Relaxed structures: amorphous Zn71Ga15In14 oxide

A learned potential made each cell by melting and quenching, and DFT then relaxed it at 0 K.

A cell of the glass, with its volume free (Ga7In7O54Zn33), relaxed in r2SCAN+rVV10:
101
Lattice="10.7418 0 0 0 10.7418 0 0 0 10.7418" pbc="T T T"
O 6.187 3.012 0.048
O 6.726 8.579 0.059
Zn 3.021 2.585 0.337
Zn 2.373 9.155 0.263
Zn 8.01 3.812 0.42
O 4.626 6.125 0.371
Zn 0.585 4.054 0.522
Zn 4.95 0.07 0.745
O 0.964 2.13 0.765
O 2.621 4.421 0.751
O 0.821 10.13 0.857
O 7.848 5.667 1.034
O 4.078 9.106 1.105
Zn 10.256 8.776 1.245
O 4.14 1.654 1.567
Ga 8.116 0.933 1.723
O 0.305 7.048 1.751
Ga 7.045 8.92 1.837
Zn 3.645 5.478 2.025
O 6.532 10.718 2.03
Zn 5.741 2.744 2.148
O 7.763 2.736 2.141
Zn 9.491 6.004 2.105
Zn 0.592 0.868 2.215
O 10.569 4.28 2.269
O 8.755 8.677 2.46
O 9.521 0.634 2.842
Zn 6.755 5.841 2.78
O 5.255 4.602 2.921
Zn 4.271 8.37 2.905
O 6.174 7.74 2.998
O 3.031 6.919 3.176
Zn 3.242 1.699 3.278
Ga 1.234 7.321 3.304
Zn 9.004 3.436 3.415
O 2.693 3.662 3.652
O 8.431 5.363 3.705
Ga 0.946 4.208 3.771
O 1.627 0.945 3.868
O 0.727 8.952 3.963
O 5.07 2.156 4.136
In 9.461 9.716 4.219
O 4.115 9.735 4.308
Ga 4.405 3.917 4.468
O 0.836 5.934 4.581
Zn 5.582 0.359 4.745
O 10.397 3.236 4.713
Zn 7.053 8.18 4.768
Zn 2.143 9.94 4.847
O 7.296 10.201 4.909
Zn 9.543 5.964 5.142
O 8.88 7.878 5.368
In 0.682 1.719 5.692
Zn 2.418 6.283 5.821
O 5.659 7.467 5.846
O 9.899 0.181 5.933
O 3.974 4.973 5.887
Ga 4.42 8.797 5.971
O 2.708 8.173 6.225
Zn 7.988 0.122 6.638
O 1.913 0.21 6.566
O 6.752 4.493 6.739
O 5.04 10.33 6.8
O 4.247 2.385 6.892
O 1.39 3.244 6.932
Zn 6.076 2.784 7.019
O 9.641 5.603 7.034
Ga 3.15 3.845 7.348
Zn 0.335 9.995 7.307
In 5.52 6.092 7.409
In 8.929 7.643 7.479
O 2.212 5.623 7.675
O 7.418 1.619 7.787
Zn 0.428 4.723 7.795
O 0.176 8.19 7.88
In 3.595 0.692 7.982
Zn 8.191 4.679 8
O 7.847 9.419 8.005
Zn 2.451 8.273 8.168
Zn 5.938 9.426 8.43
O 7.413 6.491 8.535
O 4.669 7.864 8.49
O 10.215 0.404 8.743
O 4.413 4.68 8.667
Zn 9.089 1.91 8.92
O 2.418 10.057 9.142
O 2.657 2.173 9.24
O 5.185 0.19 9.538
O 8.898 3.669 9.475
Zn 6.566 1.492 9.629
O 0.536 5.207 9.739
Zn 0.209 7.143 9.675
Zn 8.799 9.884 9.68
In 2.757 5.62 9.773
In 1.116 0.81 9.908
O 2.104 7.549 9.988
Zn 5.378 4.593 10.348
O 9.418 8.132 10.279
Zn 7.774 6.99 10.37
Zn 4.897 7.904 10.461
O 8.24 0.792 10.603

A cell of the glass, with its volume free (Ga7In7O55Zn34), relaxed in r2SCAN+rVV10:
103
Lattice="10.7938 0 0 0 10.7938 0 0 0 10.7938" pbc="T T T"
O 5.039 8.713 0.03
O 8.58 0.626 0.084
Zn 9.707 7.382 0.134
O 8.854 4.111 0.234
Zn 10.742 4.796 0.369
Zn 3.123 4.417 0.554
O 3.982 0.292 0.921
O 8.272 8.372 0.915
Zn 5.007 1.873 1.339
O 3.532 6.129 1.346
O 10.78 6.368 1.438
Ga 1.578 1.92 1.519
O 0.086 3.02 1.452
O 2.354 8.645 1.484
O 3.055 2.97 1.738
Ga 8.139 0.468 1.941
O 6.26 4.751 1.856
Zn 4.247 9.316 1.934
In 0.583 9.761 1.886
Zn 9.179 3.549 2.168
O 7.814 2.217 2.325
Ga 4.989 5.907 2.511
Zn 7.178 8.321 2.493
In 1.802 6.787 2.577
O 6.815 10.26 2.689
O 1.5 0.711 2.913
O 5.376 7.666 2.897
O 9.684 10.663 2.864
O 5.055 2.088 3.24
Zn 9.816 6.231 3.249
O 0.279 8.311 3.428
In 6.694 3.479 3.641
Zn 3.46 3.169 3.664
O 8.768 4.533 3.735
O 8.349 7.413 3.82
O 4.256 9.879 3.844
O 4.448 4.841 3.917
O 0.725 5.482 3.929
Zn 5.786 0.435 4.125
Zn 9.348 9.046 4.11
Zn 10.759 0.859 4.302
O 2.889 7.316 4.308
Zn 2.776 0.194 4.387
Ga 4.507 8.198 4.665
Zn 1.504 8.478 4.966
O 6.879 1.947 5.154
Zn 9.841 3.94 5.193
Zn 7.41 6.523 5.243
O 2.411 3.374 5.306
O 1.162 10.399 5.311
O 6.73 4.686 5.509
O 9.953 2.038 5.564
Zn 1.461 5.109 5.634
O 5.592 7.145 5.733
Zn 7.997 0.598 5.841
O 3.864 0.966 5.816
O 9.147 9.849 5.85
In 4.675 5.294 5.924
O 6.39 10.012 5.938
O 3.582 8.788 6.425
Ga 3.252 2.458 6.628
O 10.505 4.925 6.734
Zn 0.063 9.801 6.786
In 6.878 3.135 6.928
O 2.847 5.823 6.925
O 8.282 7.182 6.894
O 0.873 7.974 6.915
Zn 7.68 9.023 7.031
In 4.717 10.361 7.063
O 4.766 3.464 7.194
Zn 10.177 6.799 7.31
Zn 9.863 1.664 7.469
Ga 2.637 7.696 7.524
O 7.885 1.476 7.735
O 10.616 0.049 8.335
O 2.745 2.029 8.378
O 7.539 4.386 8.478
Zn 7.603 6.384 8.484
Zn 9.546 4.517 8.598
Zn 2.812 5.166 8.755
O 5.217 0.458 8.854
O 10.289 2.811 8.935
O 7.731 9.524 8.941
O 2.864 9.695 9.048
Zn 1.583 0.267 9.057
Zn 4.587 2.658 9.161
O 9.635 6.406 9.215
O 2.855 7.102 9.278
Zn 7.13 0.8 9.423
Zn 1.329 2.781 9.444
O 4.359 4.555 9.833
Zn 9.474 9.992 9.756
O 6.437 6.483 9.997
O 1.559 4.546 10.111
Ga 4.279 10.267 10.133
Zn 4.527 6.801 10.384
Zn 1.934 8.407 10.375
Zn 6.928 8.429 10.364
O 6.01 2.383 10.498
In 6.783 4.394 10.608
O 1.128 1.172 10.699
Zn 9.659 2.222 10.708
O 0.105 9.051 10.712

A cell of the glass, with its volume free (Ga8In6O55Zn34), relaxed in r2SCAN+rVV10:
103
Lattice="10.8464 0 0 0 10.8464 0 0 0 10.8464" pbc="T T T"
O 3.88 2.526 0.121
O 1.072 1.298 0.3
Zn 2.152 5.814 0.304
O 8.982 7.45 0.295
O 9.117 10.284 0.671
Zn 3.077 0.745 0.765
Zn 2.692 8.527 0.799
O 5.94 5.129 0.86
Zn 1.524 3 0.95
Zn 7.22 10.784 1.105
O 8.66 4.26 1.202
O 0.542 6.51 1.209
Zn 4.353 4.028 1.33
O 3.636 6.941 1.255
Zn 9.614 5.87 1.405
O 6.871 1.839 1.62
In 0.038 10.839 1.767
O 2.409 4.317 1.936
Ga 8.662 8.45 1.861
O 1.832 9.727 1.953
O 6.973 9.168 2.131
Zn 8.488 2.73 2.346
O 4.174 0.814 2.41
In 6.849 5.248 2.761
Zn 1.254 6.122 2.909
O 8.447 6.739 2.872
O 9.934 9.303 2.994
O 9.533 1.319 3.055
Zn 4.131 7.228 3.112
O 1.306 1.214 3.171
O 5.088 3.884 3.179
In 5.696 1.838 3.37
In 2.803 10.66 3.586
Zn 3.16 4.204 3.747
Zn 6.067 9.329 3.831
O 4.113 9.007 3.918
O 7.989 3.908 3.972
O 2.832 6.116 4.022
O 5.953 6.777 4.019
O 6.885 0.25 4.238
Zn 8.809 10.614 4.242
Ga 0.021 1.854 4.283
O 0.088 6.357 4.445
Zn 10.566 8.275 4.561
Zn 7.862 7.296 4.734
Zn 9.595 4.97 4.782
O 0.03 3.505 5.052
O 2.745 3.074 5.174
O 8.781 8.892 5.315
O 5.713 2.13 5.488
Zn 5.169 6.095 5.604
O 1.354 8.623 5.644
O 2.936 0.077 5.719
O 10.38 0.658 5.661
Zn 1.753 6.599 5.693
Zn 7.229 3.553 5.769
O 8.361 5.94 6.012
O 5.974 9.331 6.028
Ga 6.184 0.418 6.122
In 3.824 8.931 6.054
Zn 4.335 3.26 6.23
Zn 0.947 10.367 6.318
Ga 1.438 3.562 6.388
O 3.724 6.899 6.454
O 5.693 4.577 6.565
Zn 7.966 9.412 6.945
O 7.778 0.613 7.042
Zn 9.566 1.846 7.1
O 1.667 5.26 7.133
O 8.495 3.496 7.237
Ga 3.235 0.895 7.396
O 4.986 0.438 7.712
O 3.187 2.699 7.721
Ga 8.676 5.319 7.723
O 0.411 2.816 7.791
O 1.661 0.169 8.144
O 3.463 8.905 8.105
Zn 3.113 6.645 8.282
Zn 5.789 4.625 8.484
Zn 0.509 4.645 8.672
O 8.355 9.007 8.719
Zn 7.494 1.466 8.788
O 10.06 5.992 8.759
O 7.371 5.678 9.025
O 9.506 1.031 9.061
Ga 2 9.378 9.174
Zn 0.581 1.513 9.255
O 4.178 5.336 9.331
In 5.11 9.792 9.256
Zn 3.262 3.58 9.405
O 6.577 3.056 9.46
Zn 7.638 7.515 9.719
O 0.237 9.298 9.746
Ga 9.426 10.134 9.685
O 1.999 7.4 9.788
O 5.813 8.026 9.927
Zn 10.737 7.358 10.046
O 6.466 0.277 10.157
O 1.569 4.193 10.195
O 3.305 10.057 10.448
Zn 7.494 4.39 10.563
Zn 5.005 6.561 10.737
Zn 5.715 1.969 10.832

A cell of the glass, with its volume free (Ga7In7O55Zn34), relaxed in r2SCAN+rVV10:
103
Lattice="10.9059 0 0 0 10.9059 0 0 0 10.9059" pbc="T T T"
Zn 6.137 4.128 0.048
O 2.866 1.348 0.051
Zn 9.207 1.444 0.141
O 4.048 9.307 0.312
Zn 0.285 10.084 0.569
Zn 3.209 4.645 0.666
O 0.15 1.118 0.808
In 10.511 4.717 1.004
O 9.383 6.469 0.991
In 5.833 8.895 1.325
O 3.467 6.51 1.362
In 6.739 1.763 1.729
O 1.292 9.019 1.769
Zn 3.015 1.871 1.9
O 6.645 3.911 1.943
O 6.745 7.093 1.886
O 8.727 1.028 2.115
Zn 3.086 9.631 2.055
Zn 1.796 7.152 2.245
O 3.723 3.651 2.263
O 0.966 5.431 2.413
Ga 8.556 7.281 2.426
O 6.455 10.493 2.431
O 9.258 8.993 2.45
Zn 4.888 6.555 2.695
O 9.774 3.861 2.795
In 10.451 1.923 3.044
Ga 8.206 10.374 3.05
O 3.36 0.351 3.054
O 4.376 8.492 3.059
O 1.525 2.42 3.184
Zn 7.995 4.389 3.207
Zn 2.186 4.241 3.385
Zn 0.125 9.126 3.443
Zn 5.238 3.634 3.482
O 6.182 1.803 3.695
Zn 5.092 0.229 3.949
O 8.704 6.251 3.933
O 0.824 7.475 4.038
Zn 10.683 5.686 4.058
O 0.263 0.009 4.152
O 5.418 5.58 4.218
Zn 2.06 0.938 4.432
O 8.476 10.331 4.842
Zn 4.55 8.506 4.966
O 7.597 4.024 5.135
O 2.383 5.195 5.06
O 9.792 2.104 5.151
O 4.662 3.025 5.349
In 7.063 6.308 5.375
O 6.388 8.287 5.399
Ga 9.916 0.307 5.555
Zn 6.558 2.384 5.59
Zn 4.188 4.873 5.661
Zn 1.78 7.075 5.658
O 4.326 10.645 5.669
O 10.63 4.8 5.885
Ga 9.18 3.645 6.009
O 1.996 1.839 6.159
Zn 7.109 9.921 6.212
Zn 1.503 3.825 6.316
Zn 3.984 1.608 6.463
O 3.399 7.93 6.462
O 7.03 0.953 6.757
O 0.439 7.63 6.965
O 8.094 6.061 7.141
Zn 9.966 6.38 7.237
O 5.102 5.27 7.281
Zn 3.948 9.682 7.312
O 10.391 10.889 7.28
Zn 1.384 0.735 7.64
O 8.773 3.218 7.789
O 2.475 4.605 7.815
Zn 3.678 6.521 7.868
O 7.747 9.05 7.852
Zn 9.712 1.608 8.286
O 4.546 2.009 8.258
Zn 6.526 5.986 8.312
O 2.425 10.199 8.449
Zn 4.15 3.833 8.536
In 1.168 8.503 8.643
In 6.455 1.235 8.749
O 0.621 2.041 8.84
Zn 9.191 9.822 8.777
O 5.242 10.317 8.783
O 5.246 7.401 9.044
Ga 6.37 8.865 9.035
O 10.349 5.594 9.058
Ga 8.995 4.368 9.233
Zn 1.309 5.173 9.202
O 2.36 6.964 9.361
O 8.457 0.65 9.477
O 7.437 5.229 9.86
O 10.645 9.294 9.866
Zn 3.692 10.857 9.95
O 4.513 4.774 10.188
Ga 1.253 2.148 10.529
Zn 3.884 7.334 10.538
O 6.324 2.121 10.678
O 9.434 3.353 10.722
O 7.248 8.713 10.654
Zn 7.837 6.872 10.81
O 1.428 4.006 10.893

A cell of the glass, with its volume free (Ga7In7O55Zn34), relaxed in r2SCAN+rVV10:
103
Lattice="10.8988 0 0 0 10.8988 0 0 0 10.8988" pbc="T T T"
O 6.488 0.353 0.259
Zn 3.235 8.287 0.421
O 5.175 8.335 0.536
Ga 4.86 1.134 0.56
O 5.235 2.931 0.628
O 7.925 4.617 0.553
O 1.358 1.524 0.798
In 9.923 4.057 0.908
Zn 0.288 7.142 0.874
Ga 3.318 5.106 1.05
O 5.078 5.681 1.013
O 2.251 6.669 1.201
Zn 6.633 9.553 1.169
Zn 8.095 6.734 1.344
O 8.445 8.841 1.428
Zn 6.362 4.214 1.508
O 9.859 6.017 1.785
O 2.711 9.552 1.915
O 10.389 10.884 1.899
Ga 2.134 0.455 2.055
O 4.021 0.878 2.197
Zn 5.303 7.189 2.212
O 2.995 3.911 2.362
O 10.763 3.504 2.719
Ga 9.762 9.348 2.651
O 0.235 8.088 2.76
Zn 10.434 1.607 2.981
Zn 4.417 2.773 2.966
Zn 2.152 7.54 3.043
O 5.999 9.808 2.975
O 7.046 6.794 3.053
Ga 4.19 9.803 3.176
O 6.219 3.642 3.367
O 1.317 0.909 3.633
Zn 1.556 4.051 3.586
O 4.042 7.835 3.578
In 10.306 6.209 3.761
Zn 7.143 8.6 4.022
O 1.524 5.961 4.132
O 8.982 1.779 4.3
Zn 7.073 5.197 4.336
O 8.902 9.352 4.289
Zn 7.161 2.413 4.47
O 3.808 2.437 4.765
O 8.998 4.872 4.838
O 3.602 10.482 4.793
Ga 2.208 1.613 5.048
Zn 8.511 0.115 5.272
Zn 9.983 3.214 5.299
Zn 4.988 7.412 5.272
O 1.128 3.212 5.394
O 10.412 7.002 5.666
O 6.161 8.978 5.734
O 6.692 6.413 5.839
O 6.757 1.016 5.867
Zn 5.246 10.671 5.982
Zn 2.402 9.858 6.136
Zn 4.905 2.886 6.184
In 1.556 6.574 6.163
O 6.566 3.724 6.27
Zn 10.094 8.739 6.41
Zn 8.849 6.036 6.511
O 3.622 6.8 6.485
O 1.801 0.787 6.655
O 9.725 10.541 6.657
O 1.321 8.566 7.007
Zn 7.623 2.345 7.232
O 9.552 2.575 7.157
Zn 1.971 3.497 7.232
Zn 7.126 8.229 7.219
Zn 6.111 5.436 7.334
O 3.981 10.158 7.514
In 10.83 0.963 7.691
O 3.727 2.79 7.689
O 1.19 5.232 7.693
O 8.883 7.785 7.694
In 3.895 8.16 8.056
O 8.771 5.034 8.22
Zn 2.974 0.718 8.353
O 5.784 7.626 8.439
Zn 10.43 4.007 8.462
O 0.908 2.602 8.741
Zn 0.945 8.83 8.956
O 6.942 2.41 9.084
O 5.793 5.025 9.131
O 1.025 10.749 9.203
Zn 9.413 6.588 9.304
In 4.746 3.284 9.473
Zn 1.697 5.788 9.52
Zn 7.599 4.303 9.59
O 2.534 7.684 9.558
O 8.93 10.74 9.712
O 3.713 1.377 10.011
Ga 7.828 1.259 10.25
O 10.813 5.145 10.192
Zn 5.905 6.826 10.219
O 10.576 8.063 10.184
Zn 2.032 2.63 10.344
O 2.919 4.382 10.26
Zn 8.725 8.927 10.289
O 7.833 7.184 10.366
In 10.662 0.503 10.804
O 9.341 2.199 10.888

A cell of the glass, with its volume free (Ga7In7O55Zn34), relaxed in r2SCAN+rVV10:
103
Lattice="10.8589 0 0 0 10.8589 0 0 0 10.8589" pbc="T T T"
O 4.645 1.337 0.021
Zn 7.819 10.661 0.199
In 9.67 7.643 0.638
O 8.086 8.879 0.651
Zn 5.222 3.095 0.808
O 1.375 3.507 0.832
Zn 2.877 4.795 1.025
Ga 3.656 8.316 0.994
Zn 7.336 5.571 1.101
Zn 8.024 2.301 1.269
O 5.378 8.932 1.297
Zn 5.242 0.096 1.407
In 10.625 4.724 1.486
Ga 0.881 9.669 1.478
O 6.84 3.78 1.685
O 3.192 6.643 1.746
Zn 0.611 2.033 1.784
O 7.043 0.663 1.917
O 9.678 2.941 2.021
O 9.093 6.085 1.977
O 2.49 9.121 2.227
O 4.025 3.857 2.319
O 0.418 0.298 2.358
O 10.724 8.377 2.566
O 6.369 6.261 2.73
O 4.058 0.769 2.844
Zn 6.479 8.209 2.829
Zn 4.558 5.747 2.894
Zn 1.682 7.394 3.066
O 0.831 5.559 3.201
Zn 7.024 4.466 3.526
Zn 7.401 0.088 3.694
Zn 4.541 2.442 3.674
O 7.958 9.104 3.701
Zn 9.744 6.104 3.803
O 0.801 2.581 3.874
Zn 1.214 0.715 4.097
Zn 9.635 2.792 4.103
Ga 9.734 8.962 4.069
Ga 4.212 10.351 4.131
O 4.878 8.607 4.173
In 2.048 4.191 4.378
O 8.743 4.569 4.405
O 8.439 1.327 4.739
O 3.705 5.603 4.656
O 6.026 3.334 4.765
O 5.738 0.135 5.061
O 10.741 10.235 5.055
O 9.838 7.433 5.184
O 1.792 7.851 5.158
O 2.666 10.715 5.205
Zn 3.762 7.418 5.323
O 3.454 2.818 5.351
Zn 6.716 1.747 5.76
Zn 4.776 4.378 5.85
Zn 5.944 9.134 5.913
Ga 1.413 9.516 5.948
Zn 9.732 0.839 6.153
O 1.167 4.701 6.198
O 9.71 2.933 6.366
In 8.506 4.606 6.499
In 0.592 6.677 6.521
O 7.002 6.019 6.713
Zn 8.361 7.461 6.688
O 7.666 9.171 6.656
In 3.107 1.386 6.853
O 0.99 1.453 6.924
O 4.375 8.337 6.918
Ga 0.5 3.245 7.143
O 6.798 1.486 7.638
O 4.544 5.074 7.596
O 9.697 6.222 7.551
O 1.023 9.513 7.701
O 9.389 0.546 8.048
Zn 7.675 10.465 8.025
Zn 3.807 6.84 8.185
O 1.846 6.928 8.205
O 4.077 0.253 8.263
O 2.785 2.742 8.492
O 8.1 4.1 8.522
Zn 0.338 0.265 8.594
Zn 8.418 2.216 8.638
Zn 4.759 9.268 8.656
In 6.455 5.518 8.769
O 0.201 3.867 8.875
Ga 3.949 4.007 9.003
Zn 5.763 1.225 9.26
Zn 9.405 5.303 9.317
Zn 1.578 8.563 9.301
Zn 1.266 5.486 9.37
O 5.316 7.239 9.388
O 6.439 10.023 9.475
Zn 1.361 2.662 9.9
O 5.546 3.825 9.867
Zn 3.132 0.361 10.027
O 3.023 5.212 10.041
O 1.264 0.772 10.211
O 3.265 9.119 10.19
O 7.83 6.334 10.273
O 7.903 1.545 10.364
Zn 6.576 8.203 10.495
O 10.72 5.974 10.638
O 0.338 8.908 10.754
